Relaxed structures: I-42d CuInSe2(110) on P-4m2 AlInAs2(112) [zincblende (110)]

2 cells of CuInSe2(110) on 2 of AlInAs2(112), with [1-10] along [11-1]; the film is strained by +1.6% and +0.8% in the plane and −0.9% along its normal. The learned potential PET-MAD placed the film on the substrate, for up to three pairs of terminations. DFT then relaxed up to 6 Å on each side of the interface, with the rest of the substrate held and the rest of the film rigid, and the same atoms of each slab alone.

The interface (22 Al, 44 As, 22 Cu, 44 In and 44 Se atoms), relaxed in r2SCAN+rVV10:
176
Lattice="0 8.3105 0 -11.7091 0 0 0 0 57.6" pbc="T T F"
As -7.4 1.824 7.014
As -1.545 1.824 7.014
As -7.604 6.201 7.189
As -1.749 6.201 7.189
In -6.275 4.046 7.776
In -0.42 4.046 7.776
Al -6.288 8.14 7.821
Al -0.433 8.14 7.821
In -8.762 1.926 9.292
In -2.907 1.926 9.292
Al -8.781 6.101 9.345
Al -2.927 6.101 9.345
As -10.25 8.08 9.339
As -4.395 8.08 9.339
As -10.227 4.103 9.532
As -4.373 4.103 9.532
As -7.334 6.022 11.38
As -1.48 6.022 11.38
As -7.359 2.053 11.548
As -1.504 2.053 11.548
Al -5.867 4.028 11.51
Al -0.013 4.028 11.51
In -5.879 8.201 11.515
In -0.025 8.201 11.515
As -10.245 3.958 13.474
As -4.391 3.958 13.474
Al -8.782 1.97 13.563
Al -2.927 1.97 13.563
In -8.782 6.125 13.563
In -2.927 6.125 13.563
As -10.245 8.292 13.652
As -4.391 8.292 13.652
As -7.318 1.895 15.552
As -1.464 1.895 15.552
In -5.855 4.063 15.641
In 0 4.063 15.641
Al -5.855 8.218 15.641
Al 0 8.218 15.641
As -7.318 6.23 15.73
As -1.464 6.23 15.73
As -10.245 8.144 17.629
As -4.391 8.144 17.629
In -8.782 2.001 17.718
In -2.927 2.001 17.718
Al -8.782 6.156 17.718
Al -2.927 6.156 17.718
As -10.245 4.168 17.808
As -4.391 4.168 17.808
As -7.318 6.081 19.707
As -1.464 6.081 19.707
Al -5.855 4.093 19.796
Al 0 4.093 19.796
In -5.855 8.249 19.796
In 0 8.249 19.796
As -7.318 2.106 19.885
As -1.464 2.106 19.885
As -10.245 4.019 21.785
As -4.391 4.019 21.785
Al -8.782 2.031 21.873
Al -2.927 2.031 21.873
In -8.782 6.187 21.873
In -2.927 6.187 21.873
As -10.245 0.043 21.963
As -4.391 0.043 21.963
As -7.312 1.955 23.847
As -1.478 1.944 23.866
In -0.008 4.103 23.947
Al -11.707 8.278 23.95
Al -5.851 8.276 23.946
In -5.854 4.126 23.956
As -7.317 6.293 24.04
As -1.452 6.283 24.028
As -10.25 8.172 25.944
As -4.372 8.218 25.926
In -8.811 2.042 25.982
Al -2.946 6.213 25.986
In -2.881 2.074 26.081
As -10.238 4.23 26.108
As -4.388 4.227 26.126
Al -8.749 6.205 26.057
Al -0.066 4.118 28.025
As -1.49 6.143 27.985
In -5.973 8.155 27.983
In -0.062 0.051 28.067
As -7.224 2.148 28.069
Al -5.9 4.237 28.08
As -7.503 6.08 28.162
As -1.509 2.188 28.281
Se -4.376 0.111 30.139
In -8.862 2.017 30.082
Cu -3.047 2.204 30.07
Se -10.348 4.274 30.063
In -3.028 6.117 30.079
Cu -8.879 6.261 30.061
Se -4.625 4.045 30.164
Se -10.33 8.178 30.275
Se -1.633 1.925 32.042
Se -7.465 6.08 32.035
Cu -6.036 4.132 32.134
Cu -0.175 8.296 32.124
In -0.23 4.12 32.192
In -6.062 8.286 32.185
Se -7.466 2.191 32.295
Se -1.61 6.339 32.272
Se -10.403 0.101 34.049
Se -4.541 4.255 34.041
Cu -8.973 2.042 34.182
In -3.119 2.052 34.19
In -8.963 6.218 34.176
Cu -3.108 6.199 34.172
Se -10.388 4.006 34.289
Se -4.537 8.152 34.302
Se -7.467 1.931 36.076
Se -1.613 6.086 36.076
In -6.029 4.131 36.197
Cu -0.176 4.131 36.199
Cu -6.03 8.286 36.199
In -0.174 8.286 36.197
Se -1.613 2.177 36.322
Se -7.467 6.332 36.322
Se -4.538 0.1 38.103
Se -10.393 4.255 38.103
In -8.955 2.054 38.226
Cu -3.104 2.055 38.227
Cu -8.959 6.21 38.227
In -3.101 6.209 38.226
Se -4.541 4.01 38.346
Se -10.395 8.165 38.346
Se -1.613 1.931 40.129
Se -7.467 6.086 40.129
Cu -6.03 4.131 40.253
In -0.174 4.131 40.251
In -6.029 8.286 40.251
Cu -0.176 8.286 40.253
Se -7.467 2.177 40.375
Se -1.613 6.332 40.375
Se -10.393 0.1 42.157
Se -4.538 4.255 42.157
Cu -8.959 2.055 42.281
In -3.101 2.054 42.28
In -8.955 6.209 42.28
Cu -3.104 6.21 42.281
Se -10.395 4.01 42.4
Se -4.541 8.165 42.4
Se -7.467 1.931 44.183
Se -1.613 6.086 44.183
In -6.029 4.131 44.305
Cu -0.176 4.131 44.306
Cu -6.03 8.286 44.306
In -0.174 8.286 44.305
Se -1.613 2.177 44.429
Se -7.467 6.332 44.429
Se -4.544 0.105 46.199
Se -10.398 4.26 46.199
In -8.941 2.086 46.338
In -3.087 6.241 46.338
Cu -3.094 2.048 46.368
Se -4.511 4.028 46.447
Cu -8.949 6.204 46.368
Se -10.366 8.183 46.447
Se -1.535 1.841 48.22
Se -7.39 5.997 48.22
In -0.222 4.081 48.333
In -6.076 8.236 48.333
Se -7.392 2.198 48.443
Se -1.538 6.354 48.443
Cu -5.771 4.089 48.524
Cu -11.626 8.244 48.524
Cu -9.356 2.027 49.746
In -3.589 2.2 49.748
Cu -3.502 6.183 49.746
In -9.443 6.355 49.748
Se -10.428 4.058 50.446
Se -4.573 8.214 50.446
Se -10.48 0.164 50.598
Se -4.625 4.32 50.598

The strained slab of I-42d CuInSe2(110) alone (22 Cu, 22 In and 44 Se atoms), relaxed in r2SCAN+rVV10:
88
Lattice="0 8.3105 0 -11.7091 0 0 0 0 34.56" pbc="T T F"
Se -4.607 3.932 6.951
Se -10.462 8.088 6.951
Se -4.552 0.067 7.081
Se -10.407 4.223 7.081
In -9.43 1.916 7.768
Cu -3.485 2.077 7.777
In -3.575 6.071 7.768
Cu -9.339 6.232 7.777
Cu -11.638 0.026 9.002
Cu -5.783 4.181 9.003
Se -1.532 1.912 9.093
Se -7.386 6.068 9.093
In -6.066 0.031 9.191
In -0.211 4.186 9.19
Se -7.385 2.274 9.314
Se -1.531 6.429 9.314
Se -10.358 0.09 11.081
Se -4.504 4.246 11.082
In -3.087 2.029 11.203
Cu -8.94 2.067 11.167
In -8.941 6.184 11.203
Cu -3.085 6.223 11.167
Se -10.396 4.004 11.331
Se -4.542 8.159 11.331
Se -7.462 1.929 13.105
Se -1.607 6.084 13.105
In -6.023 4.128 13.227
Cu -0.17 4.128 13.229
Cu -6.025 8.284 13.229
In -0.169 8.284 13.227
Se -1.607 2.175 13.351
Se -7.461 6.33 13.351
Se -4.533 0.097 15.132
Se -10.387 4.253 15.132
In -8.95 2.051 15.255
Cu -3.098 2.052 15.256
Cu -8.953 6.207 15.256
In -3.095 6.207 15.255
Se -4.535 4.008 15.376
Se -10.39 8.163 15.376
Se -1.607 1.929 17.159
Se -7.462 6.084 17.159
Cu -6.025 4.128 17.282
In -0.169 4.128 17.28
In -6.023 8.284 17.28
Cu -0.17 8.284 17.282
Se -7.461 2.175 17.404
Se -1.607 6.33 17.404
Se -10.387 0.097 19.186
Se -4.533 4.253 19.186
Cu -8.953 2.052 19.31
In -3.095 2.051 19.309
In -8.95 6.207 19.309
Cu -3.098 6.207 19.31
Se -10.39 4.008 19.429
Se -4.535 8.163 19.429
Se -7.462 1.929 21.212
Se -1.607 6.084 21.212
In -6.023 4.128 21.334
Cu -0.17 4.128 21.336
Cu -6.025 8.284 21.336
In -0.169 8.284 21.334
Se -1.607 2.175 21.458
Se -7.461 6.33 21.458
Se -4.538 0.102 23.228
Se -10.393 4.258 23.228
Cu -3.088 2.046 23.397
In -8.935 2.084 23.367
Cu -8.943 6.201 23.397
In -3.081 6.239 23.367
Se -4.506 4.026 23.476
Se -10.36 8.181 23.476
Se -1.529 1.839 25.249
Se -7.384 5.994 25.249
In -0.216 4.079 25.363
In -6.07 8.234 25.363
Se -7.386 2.196 25.472
Se -1.532 6.351 25.472
Cu -5.765 4.087 25.553
Cu -11.62 8.242 25.553
Cu -9.35 2.025 26.775
In -3.583 2.197 26.777
Cu -3.496 6.18 26.775
In -9.438 6.353 26.777
Se -10.422 4.056 27.475
Se -4.567 8.211 27.475
Se -10.474 0.162 27.627
Se -4.619 4.317 27.627
